Relaxed surfaces of Y2RuTc3 (P63/mmc)

Miller indices refer to the conventional cell with roughly a = 5.2 Å, c = 9.3 Å. A slab's termination, or an adsorbate's site, needn't be the most stable one. Unless it was free, the lattice is the bulk crystal's, which may come from another functional.

A (0001) slab (8 Ru, 24 Tc and 16 Y atoms), relaxed in r2SCAN:
48
Lattice="5.1952 0 0 0 8.9983 0 0 0 33.8935" pbc="T T F"
Ru 0 0.008 8.165
Y 2.598 7.435 8.235
Y 0 3.056 8.317
Tc 0 7.284 9.909
Tc 1.412 0.806 9.981
Tc 3.783 0.806 9.981
Tc 2.598 3.061 10.018
Tc 1.326 5.232 9.989
Tc 3.869 5.232 9.989
Y 0 3.019 11.731
Y 2.598 7.486 11.694
Ru 0 0.028 12.219
Ru 2.598 4.487 12.358
Y 2.598 1.509 12.904
Y 0 6 12.898
Tc 0 1.517 14.607
Tc 1.275 3.741 14.646
Tc 3.92 3.741 14.646
Tc 2.598 6.037 14.626
Tc 1.316 8.231 14.592
Tc 3.879 8.231 14.592
Y 2.598 1.492 16.356
Y 0 6.005 16.372
Ru 0 0.005 16.93
Ru 2.598 4.494 16.963
Y 0 3.007 17.537
Y 2.598 7.492 17.521
Tc 1.323 0.758 19.248
Tc 3.873 0.758 19.248
Tc 2.598 2.982 19.287
Tc 1.281 5.267 19.301
Tc 3.914 5.267 19.301
Tc 0 7.46 19.268
Y 0 2.99 20.99
Y 2.598 7.497 20.995
Ru 0 0.013 21.536
Ru 2.598 4.471 21.675
Y 2.598 1.48 22.163
Y 0 6.011 22.199
Tc 0 1.438 23.876
Tc 1.185 3.693 23.913
Tc 4.01 3.693 23.913
Tc 1.271 8.265 23.904
Tc 3.924 8.265 23.904
Tc 2.598 6.214 23.984
Y 2.598 1.443 25.576
Ru 2.598 4.492 25.729
Y 0 6.063 25.659

A (0001) slab (4 Ru, 12 Tc and 8 Y atoms), relaxed in r2SCAN with the first 12 atoms held:
24
Lattice="5.1952 0 0 -2.5976 4.4992 0 0 0 33.302" pbc="T T F"
Ru 0 0 12.298
Y 2.598 1.5 12.89
Tc 0 1.527 14.623
Tc -1.275 3.736 14.623
Tc 1.275 3.736 14.623
Y 2.598 1.5 16.355
Ru 0 0 16.947
Y 0 2.999 17.538
Tc 1.322 0.763 19.271
Tc 3.873 0.763 19.271
Tc 2.598 2.972 19.271
Y 0 2.999 21.004
Ru 0 0 8.101
Y 0 2.999 8.265
Tc 1.377 0.795 10.02
Tc 3.818 0.795 10.02
Tc 2.598 2.909 10.02
Y 0 2.999 11.719
Ru 0 0 21.559
Y 2.598 1.5 22.193
Tc 0 1.501 23.924
Tc -1.298 3.749 23.924
Tc 1.298 3.749 23.924
Y 2.598 1.5 25.545

A (10-10) slab (6 Ru, 18 Tc and 12 Y atoms), relaxed in r2SCAN:
36
Lattice="5.1952 0 0 0 9.2967 0 0 0 27.352" pbc="T T F"
Y 0 5.13 7.529
Y 0 8.816 7.529
Tc 2.598 6.973 7.946
Tc 1.176 2.324 8.553
Tc 4.019 2.324 8.553
Ru 2.598 4.662 8.938
Ru 2.598 9.283 8.938
Tc 1.196 6.973 9.921
Tc 3.999 6.973 9.921
Y 0 0.576 10.671
Tc 2.598 2.324 10.727
Y 0 4.073 10.671
Y 2.598 5.233 12.152
Tc 0 6.973 12.169
Y 2.598 8.712 12.152
Tc 1.328 2.324 12.919
Tc 3.867 2.324 12.919
Ru 0 0 13.676
Ru 0 4.648 13.676
Tc 1.328 6.973 14.433
Tc 3.867 6.973 14.433
Y 2.598 0.584 15.2
Tc 0 2.324 15.183
Y 2.598 4.064 15.2
Tc 2.598 6.973 16.625
Y 0 5.224 16.681
Y 0 8.721 16.681
Tc 1.196 2.324 17.431
Tc 3.999 2.324 17.431
Ru 2.598 0.013 18.414
Ru 2.598 4.635 18.414
Tc 1.176 6.973 18.799
Tc 4.019 6.973 18.799
Tc 2.598 2.324 19.406
Y 0 0.481 19.823
Y 0 4.167 19.823

A (10-12) slab (8 Ru, 24 Tc and 16 Y atoms), relaxed in r2SCAN:
48
Lattice="5.1952 0 0 0 12.9383 0 0 0 27.9765" pbc="T T F"
Y 0 4.379 7.715
Tc 1.391 1.577 8.218
Tc 3.804 1.577 8.218
Y 2.598 11.754 8.277
Tc 0 7.304 8.885
Ru 2.598 3.671 9.224
Ru 0 10.307 9.285
Tc 0 0.085 9.498
Y 2.598 8.699 9.712
Tc 1.364 5.868 10.134
Tc 3.831 5.868 10.134
Y 0 3.059 10.676
Y 2.598 1.103 10.941
Tc 1.37 11.243 11.252
Tc 3.825 11.243 11.252
Y 0 8.414 11.681
Tc 2.598 4.202 11.926
Ru 0 0.417 12.36
Ru 2.598 6.916 12.369
Tc 2.598 9.652 12.874
Y 0 5.458 13.017
Tc 1.329 2.628 13.473
Tc 3.866 2.628 13.473
Y 2.598 12.738 13.879
Y 0 10.853 14.097
Tc 1.268 8.025 14.503
Tc 3.927 8.025 14.503
Y 2.598 5.195 14.96
Tc 0 1.001 15.102
Ru 0 3.737 15.608
Ru 2.598 10.237 15.616
Tc 0 6.451 16.05
Y 2.598 2.239 16.295
Tc 1.227 12.349 16.724
Tc 3.968 12.349 16.724
Y 0 9.55 17.036
Y 2.598 7.594 17.3
Tc 1.233 4.786 17.843
Tc 3.962 4.786 17.843
Y 0 1.955 18.264
Tc 2.598 10.568 18.478
Ru 2.598 0.346 18.692
Ru 0 6.982 18.752
Tc 2.598 3.349 19.091
Y 0 11.837 19.699
Tc 1.207 9.076 19.758
Tc 3.988 9.076 19.758
Y 2.598 6.274 20.261

A (10-11) slab (12 Ru, 36 Tc and 24 Y atoms), relaxed in r2SCAN:
72
Lattice="10.3904 0 0 2.5976 10.3282 0 0 0 27.4495" pbc="T T F"
Ru 10.373 4.491 7.895
Y 7.717 8.582 8.028
Y 2.526 8.775 8.031
Tc 5.182 1.261 8.291
Tc 10.404 1.624 8.312
Y 2.624 3.184 8.586
Y 7.768 3.183 8.564
Tc 11.748 6.105 9.211
Tc 9.032 6.072 9.27
Tc 3.712 6.11 9.396
Tc 6.684 6.009 9.483
Ru 5.167 8.328 9.683
Ru 10.317 8.365 9.654
Tc 3.794 0.415 9.899
Tc 6.613 0.401 9.91
Tc 1.329 0.546 9.868
Tc 8.992 0.568 9.916
Y 5.195 3.388 10.569
Y 10.403 3.52 10.552
Y 2.569 8.339 11.237
Tc 2.649 5.044 11.297
Y 7.784 8.277 11.282
Tc 7.748 4.957 11.427
Ru 2.602 2.24 11.672
Ru 7.809 2.249 11.666
Tc 5.156 9.86 12.019
Y 5.173 6.55 12.141
Y 10.391 6.55 12.102
Tc 10.414 9.768 12.168
Y 10.383 1.076 12.744
Y 5.208 1.03 12.763
Tc 1.365 4.027 13.341
Tc 3.927 3.96 13.373
Tc 9.1 3.97 13.408
Tc 6.377 3.923 13.45
Ru 2.561 6.425 13.719
Ru 7.83 6.392 13.73
Tc 11.681 8.847 14.041
Tc 4.013 8.894 13.999
Tc 9.026 8.789 14.109
Tc 6.463 8.857 14.076
Y 7.8 1.413 14.706
Y 2.585 1.459 14.686
Tc 10.367 3.049 15.282
Y 5.218 6.267 15.309
Y 10.39 6.267 15.347
Tc 5.234 2.957 15.43
Ru 5.191 0.249 15.778
Ru 10.374 0.24 15.783
Tc 2.643 7.86 16.023
Y 2.607 4.539 16.168
Y 7.821 4.478 16.212
Tc 7.741 7.773 16.153
Y 10.377 9.297 16.898
Y 5.195 9.429 16.88
Tc 9.191 1.921 17.534
Tc 1.18 2.088 17.54
Tc 6.464 1.942 17.582
Tc 3.999 2.073 17.551
Ru 5.223 4.489 17.767
Ru 10.464 4.452 17.795
Tc 3.706 6.808 17.967
Tc 6.678 6.706 18.054
Tc 9.032 6.711 18.238
Tc 11.749 6.745 18.179
Y 2.622 9.633 18.886
Y 7.767 9.633 18.864
Tc 7.78 0.865 19.137
Tc 2.61 1.227 19.159
Y 7.864 4.041 19.419
Y 2.673 4.235 19.421
Ru 10.408 8.325 19.555
